Relaxed structures from a DFT study of these cases:
- an O vacancy near the interface of amorphous Al2O3 on bixbyite In2O3(001)
- an O vacancy with added H near the interface of amorphous Al2O3 on bixbyite In2O3(001)

They can include metastable forms and reference structures, such as a clean host or a free molecule. Learned potentials proposed many of the starting structures, and made any amorphous part.

A periodic cell (Al44HIn48O138, net moment 1 μB), relaxed in r2SCAN:
231
Lattice="10.1571 0 0 0 10.1571 0 0 0 26.5713" pbc="T T T"
O 6.502 4.043 0.118
O 1.974 4.538 0.268
O 3.888 9.483 0.34
In 2.684 7.78 0.948
In 7.887 2.704 1.11
In 0.094 4.968 1.077
In 7.607 7.766 1.14
In 0.22 9.844 1.06
In 5.298 0.585 1.241
In 2.713 2.8 1.226
In 5.352 5.443 1.25
O 9.323 1.252 2.089
O 1.203 6.449 2.139
O 6.314 9.108 2.13
O 4.208 4.044 2.226
O 4.012 6.803 2.33
O 1.727 9.181 2.408
O 3.668 1.349 2.54
O 8.746 4.145 2.476
O 6.797 6.349 2.52
O 9.08 8.671 2.465
O 6.511 1.753 2.618
O 1.376 3.643 2.674
In 7.832 0.133 3.32
In 2.66 5.255 3.312
In 0.486 7.773 3.648
In 9.982 2.684 3.679
In 5.524 7.771 3.666
In 4.922 2.688 3.76
In 2.669 0.166 3.987
In 7.796 5.235 4.056
O 1.353 1.714 4.83
O 6.448 3.689 4.824
O 9.11 6.821 4.799
O 4.007 8.734 4.754
O 8.747 1.28 4.865
O 3.661 4.149 4.903
O 1.735 6.366 4.879
O 6.795 9.201 4.851
O 6.323 6.448 5.233
O 1.254 9.121 5.206
O 4.103 1.345 5.274
O 9.212 4.042 5.256
In 0.158 0.505 6.222
In 2.689 2.716 6.224
In 7.781 2.706 6.229
In 5.224 4.91 6.239
In 0.162 5.596 6.221
In 2.676 7.787 6.215
In 7.759 7.789 6.209
In 5.232 9.975 6.207
O 6.341 1.372 7.179
O 1.271 4.058 7.203
O 4.103 6.45 7.196
O 9.188 9.129 7.174
O 3.645 9.217 7.542
O 1.722 1.291 7.58
O 9.12 1.737 7.639
O 6.803 4.135 7.556
O 8.735 6.369 7.551
O 1.341 6.828 7.647
O 6.414 8.76 7.622
O 4.028 3.673 7.671
In 7.757 0.175 8.403
In 2.686 5.253 8.434
In 0.503 2.712 8.763
In 5.575 2.713 8.776
In 4.866 7.804 8.752
In 9.952 7.794 8.762
In 2.681 0.175 9.106
In 7.772 5.257 9.091
O 6.42 6.837 9.835
O 6.794 1.29 9.942
O 4.018 1.744 9.927
O 9.118 3.673 9.865
O 1.331 8.769 9.888
O 8.725 9.224 9.935
O 1.717 4.137 9.983
O 3.637 6.394 9.963
O 6.371 4.075 10.303
O 9.196 6.446 10.33
O 4.092 9.162 10.317
O 1.253 1.373 10.356
In 5.195 0.544 11.328
In 2.682 2.69 11.347
In 7.787 2.722 11.279
In 0.141 4.888 11.301
In 5.252 5.618 11.28
In 2.684 7.831 11.301
In 7.729 7.804 11.28
In 0.122 10.006 11.307
O 4.141 4.045 12.166
O 6.285 9.145 12.233
O 1.235 6.44 12.336
O 9.179 1.381 12.376
O 6.424 1.827 12.636
O 8.754 4.13 12.638
O 6.803 6.378 12.606
O 9.098 8.778 12.645
O 4.03 6.886 12.683
O 1.684 9.2 12.665
O 3.625 1.313 12.844
O 1.358 3.658 12.751
In 7.674 0.142 13.433
In 2.734 5.281 13.377
In 0.404 7.749 13.802
In 4.925 2.75 13.858
In 9.991 2.739 13.919
In 5.517 7.758 13.931
In 7.873 5.323 14.15
In 2.568 0.073 14.285
O 3.819 4.26 14.81
O 8.921 6.996 14.874
O 6.981 8.973 14.889
O 4.161 9.047 15.004
O 1.068 1.423 15.081
O 6.719 3.584 15.084
O 8.685 1.139 15.201
O 5.805 1.249 15.201
O 2.134 6.302 15.239
O 9.343 4.178 15.336
O 6.107 6.16 15.257
O 1.112 8.914 15.449
Al 7.254 2.013 15.784
Al 8.005 8.086 15.951
Al 4.785 0.143 16.09
Al 10.142 0.189 16.094
O 3.35 1.173 16.267
Al 6.036 4.753 16.259
Al 3.06 4.945 16.279
O 1.606 3.884 16.417
Al 1.922 2.103 16.725
Al 0.059 4.788 16.721
Al 1.681 7.326 16.661
O 9.142 9.077 16.924
O 4.637 4.103 17.118
O 0.122 6.521 17.2
O 7.474 4.883 17.391
O 7.077 7.612 17.362
O 0.636 1.093 17.532
O 7.306 2.071 17.551
O 2.869 6.142 17.63
O 5.588 9.901 17.581
O 1.47 8.518 18.027
O 9.772 3.947 18.318
Al 8.008 3.477 18.413
Al 7.601 6.325 18.404
Al 9.871 8.144 18.358
O 2.457 2.786 18.467
Al 4.177 3.209 18.555
Al 5.866 8.305 18.576
Al 6.519 0.821 18.712
O 4.153 8.012 18.977
Al 0.765 0.716 19.27
O 5.019 1.822 19.374
Al 1.102 3.596 19.354
Al 3.397 6.242 19.384
O 6.212 6.599 19.394
Al 2.607 8.726 19.354
O 8.911 6.961 19.452
O 6.821 9.415 19.605
O 9.739 9.551 19.602
O 6.941 3.922 19.718
O 4.294 4.575 19.653
O 2.469 0.28 19.761
O 7.723 1.458 20.027
O 0.312 2.2 20.173
O 1.887 4.87 20.273
O 2.125 7.32 20.291
Al 5.956 5.326 20.598
Al 8.239 9.851 20.661
Al 3.949 1.025 20.769
Al 6.506 2.577 20.912
O 4.311 6.28 21.21
Al 8.582 6.796 21.257
Al 3.702 4.25 21.415
O 3.117 2.486 21.513
Al 9.286 2.289 21.572
Al 1.677 6.165 21.636
O 5.556 1.233 21.73
O 7.321 5.692 21.736
H 0.9 8.956 21.699
O 5.462 3.955 21.785
O 7.915 8.384 21.802
O 3.752 9.508 21.77
O 9.167 0.561 22.02
O 10.066 6.129 22.005
O 7.776 2.968 22.098
Al 4.006 7.732 22.196
O 0.169 3.41 22.511
O 2.525 4.688 22.705
Al 1.851 2.879 22.824
O 2.416 7.353 22.861
O 1.507 1.009 22.962
Al 6.949 4.249 23.082
Al 2.943 0.015 23.194
Al 6.96 8.302 23.346
Al 0.026 0.077 23.381
Al 9.965 4.971 23.408
Al 5.748 1.196 23.476
O 5.234 7.753 23.491
O 0.117 8.579 23.972
O 6.917 10.03 23.98
O 4.125 0.93 24.118
O 6.179 2.742 24.16
O 8.442 4.68 24.172
O 6.133 5.403 24.166
O 7.961 7.38 24.442
Al 1.768 7.716 24.541
O 1.68 3.168 24.607
O 0.867 5.888 24.565
O 2.507 9.364 24.647
O 9.512 1.06 24.773
Al 4.845 6.375 24.889
Al 2.345 4.885 25.151
O 4.128 4.602 25.318
Al 7.497 5.799 25.268
Al 7.946 0.363 25.371
O 3.149 6.826 25.444
Al 9.46 7.775 25.405
Al 0.486 2.258 25.564
Al 5.289 3.284 25.573
Al 3.245 0.484 25.743
O 6.034 6.748 26.289
O 0.893 8.084 26.329
O 8.623 9.157 26.31
O 4.239 2.021 26.428
O 1.611 1.181 26.523
O 6.961 1.185 26.512
O 8.803 6.347 26.548
O 9.609 3.232 26.553

A periodic cell (Al44HIn48O138, charge +1), relaxed in r2SCAN:
231
Lattice="10.1571 0 0 0 10.1571 0 0 0 26.5713" pbc="T T T"
O 6.483 4.083 0.124
O 1.989 4.529 0.283
O 3.911 9.565 0.391
In 2.739 7.858 1.025
In 7.9 2.759 1.125
In 0.122 5.008 1.132
In 0.241 9.913 1.087
In 7.645 7.813 1.159
In 5.337 0.644 1.274
In 2.73 2.83 1.291
In 5.409 5.492 1.309
O 9.341 1.311 2.097
O 1.255 6.499 2.148
O 6.349 9.153 2.142
O 4.23 4.096 2.248
O 4.06 6.85 2.369
O 1.747 9.242 2.423
O 8.758 4.19 2.491
O 6.85 6.404 2.544
O 9.116 8.721 2.473
O 3.696 1.393 2.57
O 6.539 1.805 2.64
O 1.383 3.706 2.701
In 7.856 0.175 3.34
In 2.696 5.301 3.35
In 9.999 2.724 3.707
In 0.506 7.811 3.669
In 5.562 7.822 3.697
In 4.946 2.729 3.793
In 2.695 0.205 4.021
In 7.819 5.271 4.088
O 1.373 1.749 4.84
O 6.471 3.728 4.841
O 9.132 6.856 4.81
O 4.026 8.77 4.77
O 8.771 1.316 4.876
O 3.681 4.181 4.925
O 1.75 6.404 4.894
O 6.821 9.239 4.866
O 6.34 6.482 5.25
O 1.275 9.154 5.217
O 4.122 1.379 5.295
O 9.231 4.073 5.273
In 0.175 0.532 6.236
In 2.704 2.743 6.246
In 7.798 2.734 6.247
In 0.18 5.625 6.239
In 2.692 7.817 6.235
In 7.777 7.816 6.227
In 5.246 10.003 6.227
In 5.243 4.943 6.263
O 6.359 1.397 7.179
O 1.283 4.081 7.219
O 4.112 6.475 7.208
O 9.208 9.149 7.182
O 1.735 1.311 7.592
O 9.134 1.755 7.645
O 6.814 4.155 7.566
O 8.746 6.388 7.558
O 6.425 8.782 7.632
O 3.658 9.242 7.555
O 4.039 3.699 7.685
O 1.357 6.85 7.659
In 7.774 0.191 8.404
In 2.693 5.269 8.448
In 0.515 2.727 8.774
In 5.578 2.723 8.777
In 4.877 7.821 8.763
In 9.961 7.806 8.771
In 2.681 0.186 9.119
In 7.783 5.269 9.1
O 6.426 6.839 9.829
O 6.798 1.295 9.928
O 4.019 1.756 9.934
O 9.127 3.688 9.858
O 1.337 8.775 9.899
O 8.73 9.231 9.94
O 1.728 4.146 10.005
O 3.645 6.396 9.973
O 6.363 4.077 10.306
O 9.212 6.455 10.336
O 4.083 9.161 10.326
O 1.251 1.38 10.369
In 5.202 0.538 11.308
In 7.796 2.722 11.258
In 0.154 4.899 11.315
In 5.249 5.614 11.277
In 2.675 7.822 11.308
In 7.736 7.801 11.274
In 0.121 10.002 11.312
In 2.68 2.694 11.358
O 4.137 4.048 12.225
O 6.283 9.134 12.216
O 9.178 1.373 12.372
O 1.246 6.431 12.368
O 6.429 1.814 12.596
O 8.76 4.122 12.603
O 6.805 6.366 12.583
O 4.019 6.873 12.684
O 9.091 8.775 12.655
O 1.665 9.184 12.677
O 3.614 1.31 12.839
O 1.399 3.663 12.804
In 7.663 0.136 13.419
In 2.758 5.287 13.442
In 4.931 2.738 13.809
In 0.387 7.733 13.816
In 9.987 2.717 13.888
In 5.516 7.751 13.894
In 7.867 5.305 14.13
In 2.553 0.054 14.272
O 4.052 4.423 14.921
O 8.903 6.98 14.87
O 6.944 8.982 14.879
O 6.692 3.556 15.02
O 4.142 9.007 14.977
O 5.787 1.229 15.119
O 1.022 1.378 15.075
O 8.653 1.11 15.212
O 9.363 4.193 15.238
O 6.163 6.204 15.237
O 2.08 6.222 15.286
O 1.12 8.861 15.494
Al 7.214 1.99 15.751
Al 7.931 8.036 15.915
Al 4.778 0.13 16.008
Al 10.092 0.127 16.083
Al 5.8 4.711 16.077
O 3.337 1.147 16.166
O 1.622 3.846 16.446
Al 3.054 4.947 16.358
Al 1.901 2.014 16.687
Al 0.035 4.751 16.655
Al 1.683 7.307 16.691
O 9.089 9.001 16.902
O 4.569 4.06 17.226
O 0.122 6.46 17.212
O 7.291 4.857 17.28
O 6.975 7.634 17.352
O 0.624 0.975 17.521
O 7.173 2.041 17.517
O 5.558 9.967 17.527
O 3.05 6.258 17.614
O 9.576 3.701 18.031
O 1.388 8.422 18.129
Al 7.834 3.488 18.285
Al 7.372 6.255 18.313
Al 9.765 8.023 18.317
O 2.383 2.592 18.435
Al 5.819 8.439 18.459
Al 4.036 3.169 18.622
Al 6.46 0.846 18.711
O 4.172 8.178 19.018
Al 0.853 3.335 19.063
O 5.875 6.387 19.201
Al 0.719 0.54 19.253
Al 3.896 6.353 19.297
O 4.951 1.801 19.419
O 8.687 6.881 19.39
Al 2.546 8.62 19.419
O 6.761 9.409 19.586
O 9.663 9.407 19.621
O 6.872 3.907 19.701
O 3.981 4.53 19.762
O 1.146 4.815 19.75
O 2.389 0.16 19.861
O 7.679 1.426 20.032
O 0.219 2.037 20.095
O 2.332 7.151 20.397
Al 6.021 5.318 20.677
Al 8.19 9.825 20.654
Al 3.943 0.954 20.804
Al 6.503 2.549 20.921
Al 1.438 5.767 21.081
Al 8.575 6.809 21.22
O 4.576 6.348 21.26
Al 9.252 2.246 21.504
Al 3.794 4.132 21.491
O 3.148 2.427 21.582
O 7.388 5.664 21.727
O 5.566 1.222 21.759
O 5.504 3.941 21.816
O 7.859 8.368 21.792
O 3.787 9.518 21.826
O 9.161 0.523 22.016
O 10.099 6.209 21.954
O 7.775 2.942 22.097
Al 4.102 7.749 22.175
O 2.365 4.739 22.285
O 0.132 3.409 22.417
H 1.752 7.705 22.395
Al 1.777 2.833 22.736
O 1.508 0.977 22.952
O 2.495 7.592 22.998
Al 7.034 4.228 23.131
Al 2.974 0.022 23.267
Al 0.005 0.123 23.411
Al 10.064 5.009 23.373
Al 6.972 8.334 23.377
Al 5.776 1.218 23.5
O 5.246 7.778 23.553
O 0.168 8.62 23.975
O 6.947 10.059 24.005
O 4.157 0.968 24.155
O 6.225 2.766 24.182
O 8.535 4.726 24.155
O 6.206 5.417 24.183
O 7.999 7.422 24.448
O 1.644 3.278 24.501
O 0.961 5.947 24.531
Al 1.805 7.813 24.721
O 9.525 1.129 24.785
O 2.505 9.467 24.763
Al 4.897 6.402 24.903
O 4.104 4.631 25.132
Al 2.345 4.947 25.214
Al 7.565 5.834 25.274
Al 7.966 0.42 25.395
Al 9.476 7.836 25.416
O 3.202 6.878 25.521
Al 0.502 2.355 25.56
Al 5.284 3.346 25.556
Al 3.275 0.58 25.8
O 6.072 6.767 26.304
O 8.658 9.214 26.318
O 4.252 2.105 26.447
O 0.91 8.116 26.366
O 6.981 1.234 26.535
O 1.629 1.292 26.533
O 9.613 3.312 26.554
O 8.846 6.395 26.552

A periodic cell (Al44HIn48O138, charge +1), relaxed in r2SCAN:
231
Lattice="10.1571 0 0 0 10.1571 0 0 0 26.5713" pbc="T T T"
O 8.806 6.358 0.02
O 1.598 1.328 0.073
O 6.497 4.109 0.092
O 1.954 4.522 0.286
O 3.85 9.56 0.304
In 2.705 7.846 1.001
In 7.888 2.746 1.107
In 0.095 4.994 1.144
In 0.228 9.902 1.09
In 5.304 0.622 1.2
In 7.616 7.81 1.171
In 2.714 2.818 1.294
In 5.375 5.493 1.3
O 9.314 1.303 2.095
O 6.303 9.149 2.125
O 4.216 4.081 2.231
O 1.227 6.485 2.16
O 4.028 6.844 2.364
O 1.731 9.224 2.422
O 3.696 1.367 2.545
O 8.734 4.171 2.489
O 6.819 6.393 2.546
O 9.087 8.718 2.483
O 6.507 1.792 2.591
O 1.367 3.697 2.708
In 7.821 0.177 3.327
In 2.674 5.295 3.349
In 9.979 2.71 3.704
In 0.486 7.803 3.671
In 5.535 7.812 3.694
In 4.937 2.709 3.772
In 2.683 0.194 4.009
In 7.799 5.26 4.085
O 1.359 1.736 4.835
O 6.455 3.71 4.833
O 9.114 6.844 4.81
O 4.008 8.761 4.773
O 8.748 1.305 4.873
O 3.67 4.168 4.912
O 1.734 6.395 4.901
O 6.8 9.23 4.856
O 6.324 6.472 5.249
O 1.261 9.146 5.216
O 4.109 1.37 5.282
O 9.215 4.064 5.271
In 0.161 0.524 6.232
In 2.692 2.734 6.237
In 7.784 2.725 6.246
In 0.165 5.615 6.24
In 2.676 7.81 6.237
In 7.762 7.81 6.222
In 5.232 9.996 6.224
In 5.227 4.93 6.256
O 6.345 1.388 7.182
O 1.273 4.073 7.219
O 4.101 6.466 7.209
O 9.194 9.142 7.183
O 1.725 1.304 7.591
O 9.124 1.748 7.645
O 6.802 4.149 7.565
O 8.734 6.384 7.559
O 6.414 8.775 7.63
O 3.647 9.234 7.558
O 4.028 3.688 7.68
O 1.344 6.842 7.665
In 7.764 0.184 8.406
In 2.685 5.262 8.448
In 0.507 2.719 8.774
In 5.57 2.72 8.778
In 4.869 7.813 8.763
In 9.951 7.803 8.773
In 2.675 0.183 9.121
In 7.774 5.265 9.1
O 6.42 6.839 9.836
O 6.793 1.293 9.932
O 4.014 1.753 9.939
O 9.122 3.685 9.861
O 1.33 8.771 9.906
O 8.724 9.228 9.947
O 1.722 4.14 10.007
O 3.639 6.391 9.977
O 6.359 4.075 10.309
O 9.205 6.45 10.339
O 4.08 9.159 10.329
O 1.247 1.375 10.373
In 5.2 0.535 11.312
In 7.794 2.72 11.261
In 0.151 4.897 11.315
In 5.248 5.616 11.281
In 2.673 7.821 11.312
In 7.735 7.798 11.283
In 0.12 9.996 11.321
In 2.676 2.691 11.362
O 4.134 4.049 12.224
O 6.283 9.134 12.225
O 9.178 1.371 12.379
O 1.243 6.431 12.369
O 6.429 1.813 12.603
O 8.761 4.12 12.613
O 6.803 6.364 12.595
O 4.021 6.878 12.691
O 9.095 8.768 12.668
O 1.667 9.181 12.692
O 3.616 1.313 12.849
O 1.398 3.663 12.808
In 7.666 0.135 13.425
In 2.756 5.29 13.438
In 4.938 2.745 13.811
In 0.398 7.728 13.835
In 9.988 2.719 13.895
In 5.514 7.755 13.907
In 7.871 5.306 14.139
In 2.556 0.06 14.283
O 4.064 4.436 14.913
O 8.91 6.976 14.888
O 6.949 8.983 14.887
O 6.702 3.563 15.034
O 4.148 9.021 14.997
O 5.785 1.247 15.136
O 1.021 1.376 15.078
O 8.65 1.108 15.22
O 9.361 4.186 15.263
O 2.073 6.233 15.282
O 6.172 6.213 15.255
O 1.132 8.863 15.52
Al 7.22 1.997 15.769
Al 7.927 8.032 15.927
Al 4.773 0.154 16.027
Al 10.089 0.127 16.083
Al 5.812 4.714 16.092
O 3.327 1.157 16.198
Al 3.061 4.941 16.339
O 1.633 3.849 16.424
Al 1.888 2.03 16.703
Al 0.059 4.766 16.657
Al 1.7 7.322 16.707
O 9.096 8.994 16.909
O 4.573 4.046 17.224
O 0.146 6.469 17.228
O 7.299 4.876 17.301
O 6.96 7.648 17.366
O 0.606 0.987 17.518
O 7.211 2.063 17.54
O 5.58 10.015 17.536
O 3.053 6.247 17.592
O 9.627 3.753 18.076
O 1.415 8.411 18.192
Al 7.882 3.515 18.295
Al 7.364 6.277 18.334
Al 9.78 8.031 18.331
O 2.365 2.624 18.454
Al 5.824 8.49 18.46
Al 4.035 3.166 18.638
Al 6.479 0.875 18.74
O 4.172 8.183 18.957
Al 0.881 3.399 19.148
Al 0.669 0.565 19.237
Al 3.901 6.348 19.233
O 5.877 6.4 19.252
O 8.694 6.892 19.396
O 4.961 1.813 19.452
Al 2.584 8.667 19.491
O 6.764 9.428 19.604
O 9.64 9.425 19.619
O 6.945 3.922 19.724
O 3.998 4.547 19.739
O 1.2 4.845 19.903
O 2.285 0.189 19.961
O 7.701 1.426 20.062
O 0.227 2.064 20.136
O 2.478 7.163 20.448
Al 6.093 5.309 20.69
Al 8.194 9.839 20.684
Al 4.056 1.015 20.919
Al 6.578 2.563 20.961
Al 1.481 5.893 21.185
Al 8.589 6.832 21.227
O 4.601 6.194 21.383
Al 3.887 4.31 21.505
H 1.577 0.579 21.621
Al 9.318 2.241 21.593
O 3.203 2.526 21.638
O 3.953 9.485 21.67
O 5.641 1.253 21.807
O 5.575 3.92 21.809
O 7.422 5.684 21.761
O 7.876 8.379 21.802
O 10.086 6.222 21.979
O 9.223 0.509 22.059
O 7.845 2.959 22.14
Al 4.098 7.693 22.134
O 2.438 4.838 22.368
O 0.203 3.414 22.495
O 1.605 0.639 22.603
Al 1.91 3.085 22.757
O 2.64 7.94 23.093
Al 7.016 4.21 23.153
Al 3.024 9.739 23.251
Al 9.99 5.044 23.38
Al 6.994 8.308 23.389
Al 0.082 10.143 23.45
Al 5.764 1.137 23.547
O 5.284 7.763 23.527
O 0.059 8.48 23.971
O 7 10.034 24.006
O 4.176 0.647 24.128
O 6.153 2.727 24.173
O 8.499 4.698 24.192
O 6.165 5.378 24.2
O 1.765 3.148 24.531
O 0.968 5.895 24.501
O 7.948 7.365 24.497
Al 1.74 7.838 24.663
O 9.613 1.079 24.769
O 2.101 9.706 24.775
Al 4.88 6.443 24.885
O 4.09 4.672 25.176
Al 2.35 4.988 25.248
Al 7.505 5.779 25.329
Al 8.012 0.406 25.383
Al 5.267 3.375 25.541
O 3.165 6.919 25.518
Al 9.428 7.782 25.454
Al 0.525 2.34 25.581
Al 3.189 0.602 25.745
O 6.031 6.771 26.312
O 8.65 9.198 26.334
O 4.218 2.103 26.37
O 0.872 8.06 26.366
O 6.993 1.227 26.497
O 9.597 3.305 26.525

A periodic cell (Al44HIn48O138, charge +1), relaxed in r2SCAN:
231
Lattice="10.1571 0 0 0 10.1571 0 0 0 26.5713" pbc="T T T"
O 6.474 4.018 0.124
O 1.929 4.508 0.262
O 3.853 9.447 0.334
In 2.644 7.754 0.953
In 7.845 2.681 1.133
In 0.061 4.947 1.096
In 7.588 7.741 1.148
In 0.191 9.817 1.072
In 2.685 2.783 1.238
In 5.259 0.55 1.255
In 5.332 5.423 1.263
O 9.294 1.232 2.088
O 1.179 6.432 2.139
O 6.292 9.084 2.131
O 4.183 4.021 2.225
O 3.987 6.783 2.327
O 1.703 9.162 2.409
O 3.641 1.328 2.542
O 8.718 4.125 2.489
O 6.777 6.328 2.526
O 9.058 8.648 2.466
O 6.481 1.725 2.623
O 1.349 3.631 2.677
In 7.811 0.113 3.327
In 2.641 5.239 3.318
In 9.961 2.666 3.687
In 0.468 7.757 3.657
In 5.504 7.751 3.672
In 4.902 2.671 3.766
In 2.649 0.148 3.994
In 7.78 5.221 4.068
O 1.338 1.702 4.833
O 6.431 3.672 4.827
O 9.096 6.806 4.804
O 3.991 8.72 4.756
O 8.731 1.263 4.868
O 3.646 4.137 4.904
O 1.72 6.354 4.882
O 6.779 9.184 4.854
O 6.31 6.436 5.239
O 1.24 9.107 5.211
O 4.086 1.33 5.276
O 9.2 4.028 5.264
In 0.147 0.495 6.225
In 2.678 2.704 6.226
In 7.77 2.693 6.231
In 5.212 4.896 6.24
In 0.152 5.582 6.225
In 2.666 7.776 6.218
In 7.748 7.777 6.212
In 5.222 9.965 6.207
O 6.332 1.36 7.181
O 1.264 4.048 7.21
O 4.096 6.44 7.199
O 9.18 9.118 7.18
O 3.639 9.205 7.545
O 1.714 1.279 7.585
O 9.112 1.728 7.644
O 6.797 4.127 7.559
O 8.731 6.364 7.555
O 6.409 8.751 7.626
O 4.02 3.662 7.673
O 1.337 6.817 7.652
In 7.752 0.165 8.4
In 2.684 5.245 8.432
In 4.864 7.795 8.749
In 0.5 2.701 8.762
In 5.574 2.708 8.77
In 9.953 7.79 8.759
In 2.682 0.17 9.104
In 7.771 5.252 9.088
O 6.422 6.835 9.841
O 6.799 1.287 9.939
O 4.021 1.74 9.929
O 9.125 3.675 9.867
O 1.333 8.762 9.896
O 8.728 9.222 9.944
O 1.722 4.131 9.987
O 3.639 6.384 9.969
O 6.373 4.071 10.307
O 9.2 6.443 10.333
O 4.095 9.158 10.32
O 1.258 1.369 10.365
In 5.207 0.54 11.313
In 2.689 2.691 11.338
In 7.798 2.72 11.264
In 0.155 4.893 11.291
In 5.26 5.619 11.274
In 2.689 7.826 11.295
In 7.741 7.8 11.275
In 0.128 9.997 11.306
O 4.149 4.049 12.178
O 6.293 9.142 12.232
O 1.245 6.439 12.345
O 9.19 1.378 12.374
O 6.439 1.828 12.623
O 8.777 4.128 12.64
O 6.817 6.377 12.613
O 4.038 6.889 12.688
O 9.109 8.768 12.664
O 1.692 9.193 12.679
O 3.643 1.325 12.845
O 1.386 3.666 12.764
In 7.683 0.145 13.415
In 2.747 5.288 13.382
In 4.946 2.775 13.826
In 0.428 7.745 13.814
In 10.004 2.744 13.893
In 5.532 7.766 13.912
In 7.912 5.335 14.14
In 2.595 0.083 14.263
O 3.9 4.341 14.832
O 8.963 6.983 14.922
O 6.987 8.988 14.885
O 4.182 9.056 15.009
O 1.092 1.44 15.062
O 6.753 3.606 15.059
O 8.703 1.136 15.195
O 5.831 1.289 15.176
O 9.384 4.174 15.349
O 6.174 6.213 15.28
O 2.105 6.313 15.255
O 1.152 8.922 15.479
Al 7.286 2.036 15.765
Al 7.991 8.078 15.939
Al 4.817 0.179 16.049
Al 10.137 0.185 16.051
O 3.375 1.189 16.244
Al 6.027 4.761 16.208
Al 3.105 5.016 16.288
O 1.659 3.934 16.489
Al 1.946 2.113 16.682
Al 0.088 4.814 16.72
Al 1.738 7.4 16.667
O 9.152 9.056 16.909
O 4.671 4.117 17.135
O 0.215 6.527 17.277
O 7.477 4.895 17.365
O 7.07 7.656 17.388
O 0.621 1.112 17.479
O 7.347 2.098 17.543
O 5.664 9.999 17.536
O 3.063 6.296 17.584
O 1.426 8.607 18.093
O 9.78 3.894 18.33
Al 9.821 8.049 18.335
O 2.5 2.72 18.448
Al 7.999 3.517 18.402
Al 7.449 6.305 18.403
Al 4.2 3.207 18.545
Al 5.884 8.452 18.497
Al 6.585 0.884 18.7
O 4.209 8.218 18.976
Al 0.805 0.45 19.083
O 5.946 6.495 19.25
Al 1.142 3.569 19.253
Al 3.825 6.398 19.301
O 5.072 1.84 19.401
O 8.774 6.905 19.44
Al 2.604 8.668 19.411
O 6.838 9.477 19.598
O 9.706 9.452 19.608
O 6.911 3.928 19.709
O 4.213 4.567 19.658
O 2.458 0.229 19.775
O 7.833 1.513 20.064
O 0.487 2.017 20.175
O 2.245 7.162 20.201
O 1.785 4.659 20.405
Al 5.905 5.296 20.643
Al 8.249 9.796 20.683
Al 3.962 0.953 20.773
H 1.276 1.889 20.761
Al 6.434 2.578 20.906
O 4.413 6.34 21.201
Al 8.554 6.756 21.266
Al 3.579 4.159 21.351
O 3.023 2.382 21.478
Al 9.142 2.221 21.57
Al 1.669 6.104 21.572
O 5.543 1.194 21.73
O 7.279 5.668 21.715
O 5.369 3.91 21.762
O 7.87 8.346 21.794
O 3.724 9.476 21.771
O 9.163 0.506 22.027
O 10.051 6.094 21.967
O 7.682 2.94 22.126
Al 3.998 7.707 22.23
O 0.114 3.331 22.444
O 2.535 4.624 22.735
O 2.376 7.318 22.804
O 1.467 0.967 22.939
Al 1.805 2.858 22.872
Al 6.889 4.206 23.125
Al 2.917 10.152 23.194
Al 10.149 0.065 23.43
Al 9.939 4.929 23.38
Al 6.929 8.282 23.362
Al 5.718 1.176 23.488
O 5.204 7.751 23.533
O 0.092 8.553 23.941
O 6.895 10.017 23.978
O 4.084 0.924 24.11
O 8.411 4.653 24.149
O 6.127 2.729 24.17
O 6.102 5.395 24.162
O 7.944 7.354 24.43
O 0.834 5.862 24.531
Al 1.733 7.678 24.503
O 1.594 3.158 24.614
O 2.482 9.328 24.631
O 9.468 1.051 24.787
Al 4.816 6.348 24.909
Al 2.319 4.882 25.156
O 4.102 4.573 25.344
Al 7.475 5.779 25.269
Al 7.906 0.341 25.392
O 3.105 6.783 25.41
Al 9.439 7.753 25.399
Al 0.434 2.245 25.603
Al 5.249 3.248 25.606
Al 3.205 0.452 25.75
O 6.011 6.723 26.291
O 0.868 8.061 26.311
O 8.596 9.133 26.305
O 4.195 1.984 26.433
O 1.573 1.155 26.518
O 6.91 1.169 26.514
O 8.778 6.325 26.541
O 9.552 3.223 26.568
